Relaxed crystal structures

BiSbTe2 (P3m1), relaxed in rev-vdW-DF2:
{"group": "P3m1", "cell": {"a": 4.336, "c": 25.273}, "sites": [["Bi", "1a", 0, 0, 0], ["Bi", "1a", 0, 0, 0.2506], ["Bi", "1b", "1/3", "2/3", 0.5937], ["Sb", "1a", 0, 0, 0.4145], ["Sb", "1a", 0, 0, 0.8361], ["Sb", "1c", "2/3", "1/3", 0.6593], ["Te", "1b", "1/3", "2/3", 0.0705], ["Te", "1b", "1/3", "2/3", 0.3354], ["Te", "1b", "1/3", "2/3", 0.7687], ["Te", "1c", "2/3", "1/3", 0.1804], ["Te", "1c", "2/3", "1/3", 0.4825], ["Te", "1c", "2/3", "1/3", 0.9167]]}

Y4Bi3Te (I4/mmm), relaxed in rev-vdW-DF2:
{"group": "I4/mmm", "cell": {"a": 6.252, "c": 12.492}, "sites": [["Y", "4c", 0, 0.5, 0], ["Y", "4e", 0, 0, 0.2491], ["Bi", "2a", 0, 0, 0], ["Bi", "4d", 0, 0.5, 0.25], ["Te", "2b", 0, 0, 0.5]]}

Sc5Bi4Te (I4/m), relaxed in rev-vdW-DF2:
{"group": "I4/m", "cell": {"a": 9.421, "c": 5.959}, "sites": [["Sc", "2a", 0, 0, 0], ["Sc", "8h", 0.1993, 0.3993, 0], ["Bi", "8h", 0.0999, 0.7004, 0], ["Te", "2b", 0, 0, 0.5]]}

Pr5Bi4Te (I4/m), relaxed in rev-vdW-DF2:
{"group": "I4/m", "cell": {"a": 10.26, "c": 6.479}, "sites": [["Pr", "2a", 0, 0, 0], ["Pr", "8h", 0.1986, 0.3992, 0], ["Bi", "8h", 0.1, 0.7007, 0], ["Te", "2b", 0, 0, 0.5]]}

Pr5Bi4Te (R-3m), relaxed in rev-vdW-DF2:
{"group": "R-3m", "cell": {"a": 4.591, "c": 56.056}, "sites": [["Te", "3a", 0, 0, 0], ["Pr", "6c", 0, 0, 0.0999], ["Bi", "6c", 0, 0, 0.2002], ["Pr", "6c", 0, 0, 0.2998], ["Bi", "6c", 0, 0, 0.3994], ["Pr", "3b", 0, 0, 0.5]]}

In2BiSb (I-42d), relaxed in rev-vdW-DF2:
{"group": "I-42d", "cell": {"a": 6.694, "c": 13.354}, "sites": [["In", "8d", 0.2591, 0.25, 0.125], ["Bi", "4a", 0, 0, 0], ["Sb", "4b", 0, 0, 0.5]]}

Y4Bi3Te (R-3m), relaxed in rev-vdW-DF2:
{"group": "R-3m", "cell": {"a": 4.42, "c": 43.307}, "sites": [["Te", "3a", 0, 0, 0], ["Y", "6c", 0, 0, 0.1249], ["Bi", "6c", 0, 0, 0.2507], ["Y", "6c", 0, 0, 0.3753], ["Bi", "3b", 0, 0, 0.5]]}
